Relaxed structures: amorphous Al43Si38Zr10B9 oxynitride with 16% N

A learned potential made each cell by melting and quenching, and DFT then relaxed it at 0 K.

A cell of the glass, with its volume free (Al17B3N10O53Si15Zr4), relaxed in r2SCAN+rVV10:
102
Lattice="10.7336 0 0 0 10.7336 0 0 0 10.7336" pbc="T T T"
O 3.071 6.378 0.045
O 10.137 9.528 0.042
Al 0.393 5.385 0.091
N 10.435 7.105 0.208
O 6.727 3.879 0.28
Al 8.561 6.685 0.314
Zr 2.468 2.345 0.425
O 9.751 4.212 0.367
N 4.477 1.2 0.487
Al 5.469 2.757 0.959
O 1.599 4.61 1.129
Si 3.132 5.225 1.145
Si 6.716 9.319 1.147
N 7.604 7.94 1.2
N 3.923 3.692 1.345
Al 0.133 8.547 1.357
O 8.357 5.653 1.848
O 5.21 8.981 1.8
O 1.892 9.08 1.781
Zr 8.354 3.602 1.863
O 6.785 2.185 2.046
Zr 3.853 10.291 2.001
O 1.5 1.582 2.172
O 7.386 10.394 2.178
O 9.944 2.478 2.392
O 3.619 5.775 2.621
Al 7.564 6.979 2.741
B 0.305 1.826 2.81
B 1.386 9.41 3.049
Si 6.746 0.864 3.065
N 10.697 9.126 3.104
O 5.144 0.548 3.255
Al 3.814 3.995 3.31
O 5.48 3.778 3.655
O 1.402 6.812 3.84
O 8.127 4.069 3.901
N 2.457 10.059 3.889
O 2.86 2.692 4.021
O 0.287 1.295 4.113
Al 3.071 6.476 4.111
O 8.32 8.011 4.134
N 6.606 6.26 4.17
O 7.776 1.173 4.252
Al 2.081 1.127 4.366
Si 6.619 4.58 4.377
Si 9.721 8.909 4.474
O 10.387 5.16 4.919
Al 9.365 1.058 4.987
O 3.242 4.888 4.983
Si 0.595 6.415 5.195
N 3.729 7.708 5.275
Si 7.381 7.182 5.378
Si 2.868 9.208 5.389
O 10.374 7.753 5.517
Al 8.947 4.41 5.573
N 9.598 10.115 5.619
O 9.667 2.656 5.791
Al 2.969 3.216 5.776
O 6.901 4.009 5.922
O 2.617 1.424 6.047
O 6.628 8.284 6.24
O 4.157 9.99 6.19
O 8.298 6.201 6.325
O 1.58 9.229 6.3
O 1.599 6.319 6.444
Al 4.953 8.398 6.574
O 4.456 3.077 6.732
O 5.116 5.668 6.673
Al 3.382 6.324 6.69
Al 10.653 9.135 6.815
O 1.42 3.582 7.037
Si 5.623 4.183 7.012
Si 10.509 3.059 7.158
Al 3.714 0.659 7.264
O 9.589 4.398 7.39
Al 9.071 6.03 8
O 4.086 7.679 7.95
O 10.45 1.793 8.095
O 3.161 5.347 8.226
O 10.091 7.484 8.212
O 2.487 10.7 8.253
O 6.328 3.945 8.442
O 5.037 0.611 8.471
Si 2.003 4.26 8.505
O 10.444 9.791 8.456
O 0.746 4.948 9.187
O 2.734 3.085 9.328
Al 4.017 6.554 9.319
N 8.104 5.833 9.505
Si 10.641 8.364 9.527
O 1.572 8.49 9.586
Si 2.386 9.894 9.596
Si 6.693 4.937 9.696
Zr 10.426 0.663 9.775
O 5.469 5.931 9.946
Si 5.031 0.1 9.987
O 3.854 9.642 10.297
O 6.42 10.083 10.442
O 0.504 2.48 10.499
O 1.641 0.291 10.554
O 8.992 1.985 10.615
B 9.984 2.921 10.72

A cell of the glass, with its volume free (Al16B4N10O51Si14Zr4), relaxed in r2SCAN+rVV10:
99
Lattice="10.5989 0 0 0 10.5989 0 0 0 10.5989" pbc="T T T"
Zr 10.026 5.513 0.123
O 3.272 7.443 0.42
O 0.337 7.551 0.368
Si 9.624 8.497 0.494
O 6.721 4.195 0.624
O 1.745 5.378 0.746
O 1.081 1.379 0.768
O 8.42 7.443 0.807
Al 2.838 3.71 1.106
O 5.653 8.319 1.302
O 3.479 2.051 1.495
Al 8.92 0.768 1.725
N 3.701 10.286 1.74
O 4.044 4.886 1.797
O 9.84 9.513 1.779
Al 3.012 6.423 1.922
O 9.79 5.279 2.003
Al 7.128 7.487 1.965
Al 5.8 4.471 2.052
B 3.276 0.953 2.317
O 7.412 0.463 2.417
Si 0.96 1.877 2.384
O 1.442 3.456 2.352
Si 4.526 8.982 2.431
O 10.031 1.693 2.738
O 6.421 6.065 2.805
Al 0.554 4.884 2.984
O 3.692 7.714 2.993
O 6.077 3.232 3.215
O 1.728 6.232 3.187
O 7.909 8.381 3.238
N 2.137 1.032 3.301
Al 9.645 8.731 3.476
O 5.469 9.451 3.678
Al 7.351 10.043 3.757
O 10.237 7.298 4.407
O 1.35 9.195 4.372
O 9.25 10.153 4.363
Si 6.621 6.012 4.503
Al 1.535 7.409 4.538
O 10.575 4.67 4.599
O 8.149 5.473 4.622
Si 1.965 0.071 4.704
Si 5.73 3.319 4.772
O 5.572 4.922 5.051
Si 9.66 5.878 5.142
O 4.419 2.521 5.173
O 6.408 7.383 5.229
Al 5.63 8.894 5.379
O 6.866 10.205 5.475
O 3.289 0.056 5.577
O 6.9 2.714 5.79
Al 9.813 0.13 5.881
O 0.9 0.869 5.883
O 1.893 6.859 6.131
Al 3.996 1.409 6.373
O 8.84 1.47 6.359
Al 7.109 1.008 6.515
O 4.53 8.662 6.64
Zr 8.7 3.571 6.787
N 9.606 5.78 6.797
O 0.094 3.197 7.023
O 9.822 9.536 7.11
O 2.706 2.414 7.247
O 5.391 0.752 7.257
Si 1.075 1.978 7.251
O 3.267 4.969 7.383
O 7.214 5.154 7.372
Si 2.371 6.318 7.554
Si 8.363 6.291 7.771
O 7.927 7.864 7.856
B 4.24 8.492 7.913
Si 8.697 9.264 8.203
Si 3.413 3.664 8.341
O 3.256 7.564 8.289
N 7.552 10.584 8.279
O 7.934 2.796 8.548
O 0.813 1.31 8.688
N 5.02 3.29 8.697
Si 5.829 10.535 8.697
N 1.446 6.091 9.017
N 4.893 9.169 9.046
O 3.794 1.314 9.293
O 8.522 5.766 9.332
B 4.992 2.039 9.377
Zr 6.498 4.701 9.364
Si 7.757 1.41 9.472
O 5.589 6.363 9.732
O 9.356 9.179 9.679
O 1.827 9.405 9.697
N 6.08 1.221 9.841
N 2.611 3.857 9.809
B 1.938 5.095 9.941
Al 1.854 7.693 9.94
Al 10.534 2.003 10.077
O 10.403 3.713 10.17
Al 4.874 7.802 10.319
Zr 2.689 0.272 10.518
N 8.962 1.243 10.575

A cell of the glass, with its volume free (Al17B3N10O53Si15Zr4), relaxed in r2SCAN+rVV10:
102
Lattice="10.814 0 0 0 10.814 0 0 0 10.814" pbc="T T T"
O 7.164 10.346 0.046
O 5.286 1.508 0.173
O 3.49 3.548 0.45
O 1.906 5.683 0.609
O 6.052 5.886 0.558
O 9.674 9.542 0.729
Al 8.07 8.789 0.809
O 5.765 8.754 0.929
N 1.285 9.958 0.88
Si 4.576 2.589 1.086
Si 2.629 9.031 1.224
O 8.4 6.998 1.301
Al 7.515 3.126 1.627
O 8.543 4.51 1.632
O 10.007 1.301 1.652
O 5.749 3.651 1.664
Si 5.539 5.372 1.986
O 3.699 10.005 2.044
Si 2.407 6.154 2.081
Al 10.794 10.402 2.112
O 3.978 5.772 2.198
O 2.208 7.781 2.277
O 3.915 1.88 2.367
Si 8.343 5.89 2.513
O 7.579 9.081 2.592
Al 5.707 9.094 2.666
O 7.67 2.196 3.046
Si 4.092 0.435 3.051
O 1.342 5.543 3.116
O 5.721 0.081 3.2
N 6.743 5.799 3.192
O 10.205 8.969 3.239
Al 9.86 1.681 3.446
O 9.589 6.139 3.504
O 0.524 0.515 3.556
Si 8.705 9.368 3.734
O 8.75 0.179 3.883
O 4.777 8.323 3.873
Al 7.079 0.924 4.049
Al 10.758 4.827 3.951
O 5.063 4.591 4.232
N 10.132 3.211 4.336
O 3.373 0.468 4.442
B 6.127 5.447 4.504
Zr 0.611 7.592 4.507
Al 1.702 0.123 4.807
O 1.965 9.183 4.838
Al 3.522 8.226 5.047
O 8.117 8.698 5.056
O 2.529 3.247 5.217
O 2.414 6.847 5.244
Al 4.163 3.772 5.446
O 0.278 5.775 5.443
O 6.941 0.669 5.736
N 6.369 5.906 5.853
Al 9.809 3.309 6.135
O 10.396 8.34 6.111
O 1.272 1.035 6.209
O 5.124 2.538 6.236
Si 1.783 2.516 6.469
Si 8.864 8.644 6.514
O 4.332 7.835 6.601
O 9.122 1.797 6.677
O 0.634 3.613 6.923
O 9.149 4.81 6.859
N 3.863 5.003 6.916
Zr 1.657 5.709 6.88
Si 5.062 6.334 6.852
Si 7.954 0.753 6.994
Al 7.574 5.572 7.303
O 8.521 10.039 7.323
O 8.052 7.534 7.395
Si 5.945 2.594 7.595
O 7.03 3.798 7.591
O 2.79 2.573 7.759
O 2.12 7.602 8.107
Si 3.664 3.863 8.212
N 6.962 1.39 8.323
N 5.622 6.696 8.432
Al 9.826 4.999 8.535
N 0.358 6.134 8.485
Al 6.837 8.133 8.597
O 4.988 3.184 8.834
B 0.876 7.406 8.758
Zr 4.036 7.992 8.92
O 9.678 3.226 9.062
Al 7.908 3.469 9.161
O 2.691 4.734 9.185
N 8.155 5.3 9.263
N 5.546 9.36 9.261
O 0.306 8.442 9.481
O 10.657 0.3 9.702
O 7.777 7.975 10.046
Al 6.709 1.047 10.117
Si 0.129 9.687 10.466
Zr 10.29 2.017 10.564
Al 7.577 6.293 10.622
B 6.017 9.48 10.602
Si 2.194 4.291 10.678
O 3.251 8.31 10.74
O 7.82 2.431 10.755
O 0.986 3.245 10.767

A cell of the glass, with its volume free (Al16B4N10O51Si14Zr4), relaxed in r2SCAN+rVV10:
99
Lattice="10.4554 0 0 0 10.4554 0 0 0 10.4554" pbc="T T T"
O 8.07 5.543 0.011
O 2.275 7.052 0.172
O 10.35 7.15 0.381
Si 6.812 6.363 0.501
O 5.456 5.508 0.657
O 8.766 0.935 0.776
O 10.061 3.584 0.752
O 6.959 3.119 1.245
Al 5.379 3.789 1.22
Si 1.149 3.879 1.196
O 4.989 9.011 1.233
O 4.028 2.572 1.527
B 10.275 6.446 1.585
Si 2.304 6.704 1.783
Zr 8.666 2.733 1.859
N 0.959 5.522 1.878
O 0.062 10.107 2.027
O 3.488 5.732 2.129
O 6.821 6.813 2.086
O 8.018 9.145 2.052
Si 8.974 10.383 2.053
O 2.718 0.355 2.33
Al 3.813 9.398 2.379
Al 5.116 6.2 2.512
O 1.574 3.105 2.591
O 9.422 6.687 2.574
N 2.336 8.186 2.729
O 5.509 4.519 2.973
Al 8.067 7.697 2.977
Al 1.337 9.83 3.076
O 8.62 1.027 3.271
O 9.278 3.723 3.525
Zr 3.132 1.897 3.591
O 4.842 7.364 3.741
O 4.575 9.883 3.918
Zr 0.959 4.688 4.142
B 1.91 7.815 4.218
O 0.546 8.589 4.267
O 1.762 6.438 4.4
O 5.267 2.528 4.475
O 1.677 0.423 4.6
Si 5.603 4.178 4.564
O 7.861 8.123 4.632
Si 4.473 8.477 4.813
Al 8.579 0.852 5.047
O 2.324 3.286 4.963
O 7.142 4.537 4.998
Si 8.681 3.943 5.057
O 4.55 5.045 5.391
N 2.781 8.517 5.364
B 10.322 8.895 5.431
O 6.976 0.125 5.552
N 9.977 4.833 5.618
O 9.579 10.006 5.564
Al 5.488 1.248 5.754
N 3.682 1.059 5.945
N 8.481 2.458 5.874
Si 7.143 8.878 5.851
Si 2.54 10.236 5.925
N 5.533 8.48 6.093
O 0.126 8.091 6.527
Al 2.845 2.626 6.557
Al 3.698 5.422 6.936
O 1.824 5.728 7
O 6.039 2.298 7.134
Al 0.172 5.229 7.233
Al 1.958 7.704 7.178
O 7.766 8.396 7.3
Si 7.696 2.409 7.374
O 1.458 2.493 7.523
O 3.818 3.722 7.495
O 3.631 7.134 7.509
N 2.1 9.849 7.592
O 5.506 5.522 7.948
Zr 5.525 7.553 7.936
O 9.279 6.193 8.033
Al 9.44 7.972 7.968
O 8.234 1.209 8.209
Al 5.478 3.768 8.23
O 7.512 3.776 8.312
O 10.281 4.027 8.634
O 0.9 7.591 8.74
Si 0.859 2.736 8.982
Al 8.72 4.857 9.043
N 4.63 9.159 9.002
O 9.568 9.418 9.05
Si 3.21 10.051 9.03
Al 0.738 10.152 9.017
O 3.576 1.177 9.423
O 0.201 1.327 9.392
Al 8.43 0.254 9.596
O 4.905 3.323 9.879
O 6.514 7.656 9.979
B 1.058 7.29 10.06
O 2.039 9.714 10.11
O 6.854 10.233 10.085
N 1.999 3.276 10.253
Si 5.726 9.169 10.288
Si 3.545 2.495 10.359

A cell of the glass, with its volume free (Al17B3N10O53Si15Zr4), relaxed in r2SCAN+rVV10:
102
Lattice="10.6424 0 0 0 10.6424 0 0 0 10.6424" pbc="T T T"
O 7.858 8.239 0.108
O 4.033 9.862 0.119
Si 2.721 2.682 0.341
O 2.95 7.574 0.282
Zr 9.896 9.143 0.448
O 10.269 6.959 0.457
O 3.25 4.175 0.841
Si 9.234 1.205 0.945
Al 9.982 4.101 0.982
O 10.354 2.423 1.09
Al 6.715 5.478 1.231
O 4.78 6.256 1.187
Al 3.77 0.522 1.345
O 8.471 4.899 1.267
Al 4.211 8.345 1.342
O 2.215 1.486 1.362
O 5.588 0.733 1.642
O 7.985 1.963 1.554
O 10.233 0.124 1.71
O 5.871 3.962 1.767
Al 9.34 6.416 2
O 5.773 8.904 2.009
Al 6.456 2.319 2.125
Al 7.495 8.375 2.066
O 0.182 5.18 2.236
O 9.309 8.233 2.226
O 3.218 9.519 2.31
Al 4.261 4.815 2.375
Al 0.667 1.655 2.55
N 7.334 6.628 2.612
B 1.403 4.6 2.841
O 1.322 3.276 3.035
O 2.577 5.35 3.034
Si 5.972 10.426 2.971
O 7.573 9.961 3.102
O 3.812 1.229 3.267
O 9.698 1.611 3.687
O 1.364 0.47 3.766
O 4.969 5.933 3.809
Al 3.071 10.359 3.804
N 6.378 1.535 3.872
O 4.305 3.632 3.905
Si 6.577 6.216 4.117
O 4.995 9.849 4.211
Si 4.765 2.119 4.29
Zr 8.378 0.609 4.512
O 7.454 4.91 4.629
Al 3.614 5.122 4.876
O 10.005 4.212 5.112
N 6.544 7.418 5.347
O 3.43 7.913 5.275
Al 5.098 8.467 5.349
Si 1.158 0.735 5.376
O 2.003 4.808 5.471
Si 8.711 5.024 5.672
B 2.406 8.671 5.75
N 2.586 10.221 5.688
O 10.305 0.259 5.846
N 4.367 1.78 5.87
Si 0.784 3.874 5.911
O 9.014 6.623 5.876
N 1.434 2.245 5.996
N 8.346 9.388 6.062
O 1.272 8.201 6.242
Si 7.917 7.78 6.32
O 4.562 5.111 6.39
Si 4.045 0.268 6.499
O 4.985 9.579 6.774
Al 2.955 2.346 6.993
O 8.164 4.434 7.084
Si 9.395 10.22 7.071
O 0.34 4.171 7.425
O 8.497 0.825 7.665
Si 4.402 4.634 7.904
Al 0.895 8.359 7.903
O 2.946 3.791 7.977
O 7.742 7.489 8.003
N 3.643 0.851 8.077
O 10.379 9.632 8.182
O 5.453 3.455 8.399
O 0.023 7.046 8.556
O 2.522 8.592 8.775
Al 1.25 4.076 8.859
Zr 4.479 9.608 8.903
Al 4.956 1.895 9.015
Zr 8.169 4.391 8.995
O 4.321 5.742 9.042
O 6.196 0.587 9.082
Si 7.821 0.972 9.153
O 5.64 8.13 9.407
O 7.82 2.569 9.508
Si 7.099 7.48 9.498
N 10.097 4.594 9.818
O 1.756 5.589 9.811
Si 0.18 6.129 9.835
O 1.62 2.738 9.859
O 7.032 5.891 10.02
B 2.22 8.484 10.163
N 8.788 0.216 10.298
Al 3.448 5.839 10.535
O 4.146 1.94 10.599
O 1.176 9.156 10.623

A cell of the glass, with its volume free (Al16B4N10O51Si15Zr3), relaxed in r2SCAN+rVV10:
99
Lattice="10.6932 0 0 0 10.6932 0 0 0 10.6932" pbc="T T T"
Si 3.774 1.014 0.037
O 8.998 4.355 0.047
Si 10.422 5.136 -0.001
Si 0.458 7.951 0.149
O 5.162 1.781 0.3
Al 1.1 2.505 0.639
O 10.213 6.64 0.586
O -0.001 9.401 0.653
O 8.226 0.461 0.776
B 7.88 4.04 0.751
O 1.906 7.631 0.806
O 0.774 4.261 0.917
O 3.489 0.066 1.265
O 0.027 1.217 1.479
N 7.899 4.036 2.214
O 1.913 2.722 2.336
B 3.015 9.99 2.312
Si 2.395 7.455 2.365
O 2.833 5.882 2.513
N 3.613 8.66 2.59
Zr 8.865 0.587 2.676
Al 1.755 4.461 2.747
O 5.444 4.696 2.733
B 6.758 4.65 2.896
Al 1.029 1.42 3.048
N 1.903 10.494 3.057
O 9.921 9.814 3.246
Al 9.374 3.925 3.392
O 0.142 4.903 3.464
N 1.137 7.778 3.54
O 6.586 7.788 3.451
O 10.051 2.147 3.663
Al 4.9 8.186 3.741
Si 0.779 9.438 3.79
O 7.307 0.442 3.882
Al 4.309 5.051 4.094
O 7.257 5.298 4.131
O 2.718 4.288 4.371
Si 7.446 6.927 4.481
O 9.027 7.113 4.523
O 4.335 6.749 4.748
Zr 0.176 6.548 4.929
O 8.89 3.764 5.113
O 5.082 9.031 5.326
N 0.687 10.13 5.322
Si 7.35 0.85 5.442
O 5.307 4.318 5.396
O 1.222 2.237 5.456
Al 7.106 3.953 5.533
O 6.751 2.264 5.708
Al 10.027 2.483 5.652
O 9.01 0.919 5.803
Al 2.095 3.784 5.953
O 6.787 7.007 6.016
O 0.701 4.864 6.213
Al 1.726 0.633 6.251
Al 4.991 7.322 6.315
B 5.654 9.611 6.424
Si 10.093 10.385 6.373
O 0.782 7.567 6.535
O 6.664 10.481 6.455
O 9.12 9.144 6.595
O 3.408 0.472 6.725
O 3.378 3.962 7.123
Al 5.123 4.213 7.165
O 6.957 4.473 7.252
O 9.137 6.109 7.376
N 0.305 0.58 7.492
O 9.913 3.028 7.455
Al 10.299 4.829 7.619
Al 7.39 6.143 7.561
O 4.961 6.049 7.655
N 5.039 9.01 7.653
Si 3.64 10.115 7.939
Si 1.486 7.863 7.952
O 2.298 9.262 7.953
O 2.655 6.776 8.119
O 1.647 2.764 8.172
Si 0.241 2.009 8.324
Zr 9.134 8.32 8.395
O 5.021 3.088 8.699
N 7.238 7.498 8.767
Al 3.124 3.426 8.891
Si 3.91 6.294 8.994
O 0.262 4.992 9.196
N 0.348 7.917 9.158
Si 5.895 8.403 9.165
O 3.841 0.175 9.342
O 7.076 1.479 9.314
N 8.939 10.132 9.309
O 3.514 4.948 9.733
O 4.667 7.497 9.802
O 10.669 1.801 9.924
Si 6.039 2.588 9.892
Si 7.545 0.053 9.966
O 6.28 9.708 10.08
O 2.684 2.237 10.444
Al 10.049 0.179 10.661
O 6.764 3.787 10.68
